Relaxed structures: Fm-3m Pt(100) on P6/mmm YGa2(10-11)

12 cells of Pt(100) on 4 of YGa2(10-11), with [011] along [1-210]; the film is strained by −0.2% and −1.8% in the plane and +1.6% along its normal. The learned potential PET-MAD placed the film on the substrate, for up to three pairs of terminations. DFT then relaxed up to 6 Å on each side of the interface, with the rest of the substrate held and the rest of the film rigid, and the same atoms of each slab alone.

The interface (Ga40Pt72Y20), relaxed in r2SCAN+rVV10:
132
Lattice="-8.3276 0 0 0 -10.9363 0 0 0 38.4" pbc="T T F"
Ga -6.256 -7.593 7.522
Ga -2.092 -7.593 7.522
Ga -4.174 -2.125 7.522
Ga -0.01 -2.125 7.522
Y -4.175 -9.616 7.921
Y -0.011 -9.616 7.921
Y -6.256 -4.147 7.921
Y -2.093 -4.147 7.921
Ga -4.174 -6.457 8.172
Ga -0.01 -6.457 8.172
Ga -6.255 -0.989 8.172
Ga -2.092 -0.989 8.172
Ga -6.25 -10.34 10.106
Ga -2.086 -10.34 10.106
Ga -4.168 -4.872 10.106
Ga -0.004 -4.872 10.106
Y -6.246 -7.129 10.608
Y -2.082 -7.129 10.608
Y -4.164 -1.661 10.608
Y 0 -1.661 10.608
Ga -4.168 -9.495 11.033
Ga -0.004 -9.495 11.033
Ga -6.25 -4.027 11.033
Ga -2.086 -4.027 11.033
Ga -4.164 -7.886 12.822
Ga 0 -7.886 12.822
Ga -6.246 -2.418 12.822
Ga -2.082 -2.418 12.822
Y -6.246 -10.224 13.274
Y -2.082 -10.224 13.274
Y -4.164 -4.756 13.274
Y 0 -4.756 13.274
Ga -6.246 -7.094 13.726
Ga -2.082 -7.094 13.726
Ga -4.164 -1.625 13.726
Ga 0 -1.625 13.726
Ga -4.153 -10.907 15.478
Ga -0.038 -10.901 15.457
Ga -6.258 -5.439 15.479
Ga -2.043 -5.432 15.458
Y -4.114 -7.837 16.007
Y -0.034 -7.827 15.995
Y -6.298 -2.368 16.007
Y -2.045 -2.359 15.997
Ga -6.276 -10.193 16.39
Ga -4.134 -4.725 16.387
Ga -2.083 -10.23 16.552
Ga -8.326 -4.76 16.557
Ga -6.279 -8.404 18.067
Ga -4.131 -2.934 18.06
Ga -1.969 -8.551 18.355
Ga -0.108 -3.09 18.37
Y -8.217 -10.822 18.709
Y -4.376 -10.764 18.674
Y -2.198 -5.353 18.709
Y -6.028 -5.298 18.676
Ga -4.164 -7.7 19.021
Ga -6.24 -2.227 19.023
Ga -8.19 -7.492 19.27
Ga -2.224 -2.027 19.268
Pt -6.54 -9.12 20.576
Pt -3.885 -3.652 20.572
Pt -1.1 -9.14 20.781
Pt -1 -3.673 20.789
Pt -3.891 -6.305 20.95
Pt -3.808 -9.154 21.013
Pt -6.619 -3.686 21.008
Pt -6.533 -0.837 20.952
Pt -6.651 -6.419 21.061
Pt -1.113 -6.368 21.063
Pt -3.773 -0.952 21.06
Pt -0.984 -0.897 21.063
Pt -7.946 -10.445 22.949
Pt -2.479 -4.978 22.949
Pt -5.221 -10.468 22.994
Pt -2.394 -10.462 23.017
Pt -8.01 -7.802 23.009
Pt -5.245 -7.769 22.989
Pt -2.452 -7.734 23.017
Pt -8.03 -4.993 23.017
Pt -5.204 -4.999 22.992
Pt -7.972 -2.265 23.017
Pt -5.179 -2.302 22.987
Pt -2.415 -2.334 23.009
Pt -6.599 -9.122 25.004
Pt -3.826 -9.111 24.991
Pt -1.046 -9.119 25.007
Pt -6.609 -6.384 24.996
Pt -3.837 -6.375 25.002
Pt -1.061 -6.378 25.007
Pt -3.826 -3.654 25.004
Pt -1.051 -3.651 25.007
Pt -6.599 -3.643 24.991
Pt -6.588 -0.906 25.002
Pt -3.815 -0.916 24.996
Pt -1.036 -0.91 25.007
Pt -7.988 -10.483 26.986
Pt -5.212 -10.483 26.986
Pt -2.436 -10.483 26.986
Pt -7.988 -7.749 26.986
Pt -5.212 -7.749 26.986
Pt -2.436 -7.749 26.986
Pt -7.988 -5.015 26.986
Pt -5.212 -5.015 26.986
Pt -2.436 -5.015 26.986
Pt -7.988 -2.281 26.986
Pt -5.212 -2.281 26.986
Pt -2.436 -2.281 26.986
Pt -6.6 -9.117 28.977
Pt -3.824 -9.117 28.977
Pt -1.048 -9.117 28.977
Pt -6.6 -6.382 28.977
Pt -3.824 -6.382 28.977
Pt -1.048 -6.382 28.977
Pt -6.6 -3.648 28.977
Pt -3.824 -3.648 28.977
Pt -1.048 -3.648 28.977
Pt -6.6 -0.914 28.977
Pt -3.824 -0.914 28.977
Pt -1.048 -0.914 28.977
Pt -7.988 -10.481 30.919
Pt -5.212 -10.481 30.919
Pt -2.436 -10.481 30.919
Pt -7.988 -7.747 30.919
Pt -5.212 -7.747 30.919
Pt -2.436 -7.747 30.919
Pt -7.988 -5.013 30.919
Pt -5.212 -5.013 30.919
Pt -2.436 -5.013 30.919
Pt -7.988 -2.279 30.919
Pt -5.212 -2.279 30.919
Pt -2.436 -2.279 30.919

The strained slab of Fm-3m Pt(100) alone (Pt72), relaxed in r2SCAN+rVV10:
72
Lattice="-8.3276 0 0 0 -10.9363 0 0 0 23.04" pbc="T T F"
Pt -6.599 -9.091 6.597
Pt -3.823 -9.091 6.597
Pt -1.047 -9.091 6.597
Pt -6.599 -6.357 6.597
Pt -3.823 -6.357 6.597
Pt -1.047 -6.357 6.597
Pt -6.598 -3.623 6.597
Pt -3.823 -3.623 6.597
Pt -1.047 -3.623 6.597
Pt -6.598 -0.889 6.597
Pt -3.822 -0.889 6.597
Pt -1.046 -0.889 6.597
Pt -7.986 -10.458 8.546
Pt -5.21 -10.458 8.546
Pt -2.434 -10.458 8.546
Pt -7.986 -7.724 8.546
Pt -5.21 -7.724 8.546
Pt -2.435 -7.724 8.546
Pt -7.986 -4.99 8.546
Pt -5.211 -4.99 8.546
Pt -2.435 -4.99 8.546
Pt -7.986 -2.256 8.546
Pt -5.21 -2.256 8.546
Pt -2.434 -2.256 8.546
Pt -6.599 -9.092 10.524
Pt -3.823 -9.092 10.524
Pt -1.047 -9.092 10.524
Pt -6.599 -6.358 10.524
Pt -3.823 -6.358 10.524
Pt -1.047 -6.358 10.524
Pt -6.599 -3.624 10.524
Pt -3.823 -3.624 10.524
Pt -1.047 -3.624 10.524
Pt -6.599 -0.89 10.524
Pt -3.823 -0.89 10.524
Pt -1.047 -0.89 10.524
Pt -7.987 -10.46 12.512
Pt -5.211 -10.46 12.512
Pt -2.435 -10.46 12.512
Pt -7.987 -7.726 12.512
Pt -5.211 -7.726 12.512
Pt -2.435 -7.726 12.512
Pt -7.987 -4.992 12.512
Pt -5.211 -4.992 12.512
Pt -2.435 -4.992 12.512
Pt -7.987 -2.258 12.512
Pt -5.211 -2.258 12.512
Pt -2.435 -2.258 12.512
Pt -6.599 -9.093 14.503
Pt -3.823 -9.093 14.503
Pt -1.047 -9.093 14.503
Pt -6.599 -6.359 14.503
Pt -3.823 -6.359 14.503
Pt -1.047 -6.359 14.503
Pt -6.599 -3.625 14.503
Pt -3.823 -3.625 14.503
Pt -1.047 -3.625 14.503
Pt -6.599 -0.891 14.503
Pt -3.823 -0.891 14.503
Pt -1.047 -0.891 14.503
Pt -7.986 -10.458 16.445
Pt -5.21 -10.458 16.445
Pt -2.435 -10.458 16.445
Pt -7.986 -7.724 16.445
Pt -5.21 -7.724 16.445
Pt -2.435 -7.724 16.445
Pt -7.986 -4.99 16.445
Pt -5.21 -4.99 16.445
Pt -2.435 -4.99 16.445
Pt -7.986 -2.256 16.445
Pt -5.21 -2.256 16.445
Pt -2.435 -2.256 16.445
